Relaxed crystal structures

Li2InPS4 (I-42m), relaxed in r2SCAN:
{"group": "I-42m", "cell": {"a": 6.527, "c": 8.008}, "sites": [["Li", "4d", 0, 0.5, 0.25], ["In", "2b", 0, 0, 0.5], ["P", "2a", 0, 0, 0], ["S", "8i", 0.1844, 0.1844, 0.1437]]}

LiHS (P4/nmm), relaxed in r2SCAN:
{"group": "P4/nmm", "origin": 2, "cell": {"a": 4.461, "c": 5.158}, "sites": [["Li", "2a", 0.75, 0.25, 0], ["S", "2c", 0.25, 0.25, 0.2034], ["H", "2c", 0.25, 0.25, 0.4631]]}

Li2P2S6 (C2/m), relaxed in r2SCAN:
{"group": "C2/m", "cell": {"a": 11.261, "b": 7.061, "c": 6.617, "beta": 126.11}, "sites": [["Li", "4h", 0, 0.2423, 0.5], ["P", "4i", 0.1518, 0, 0.2266], ["S", "4g", 0, 0.2206, 0], ["S", "4i", 0.1941, 0, 0.5653], ["S", "4i", 0.3199, 0, 0.2055]]}

Li2P2S6 (Pnnm), relaxed in r2SCAN:
{"group": "Pnnm", "cell": {"a": 9.176, "b": 6.241, "c": 7.558}, "sites": [["Li", "4f", 0, 0.5, 0.2403], ["P", "4g", 0.151, 0.0857, 0], ["S", "4e", 0, 0, 0.2066], ["S", "4g", 0.1893, 0.3986, 0], ["S", "4g", 0.3245, 0.8977, 0]]}

LiBS2 (Fmmm), relaxed in r2SCAN:
{"group": "Fmmm", "cell": {"a": 14.712, "b": 6.942, "c": 6.926}, "sites": [["Li", "8f", 0.25, 0.25, 0.25], ["B", "8g", 0.0763, 0, 0], ["S", "8g", 0.1979, 0, 0], ["S", "8h", 0, 0.2087, 0]]}

LiBH2S (Cmme), relaxed in r2SCAN:
{"group": "Cmme", "cell": {"a": 5.946, "b": 6.655, "c": 9.361}, "sites": [["Li", "4a", 0.25, 0, 0], ["S", "4g", 0, 0.25, 0.1137], ["B", "4g", 0, 0.25, 0.305], ["H", "8m", 0, 0.406, 0.3675]]}
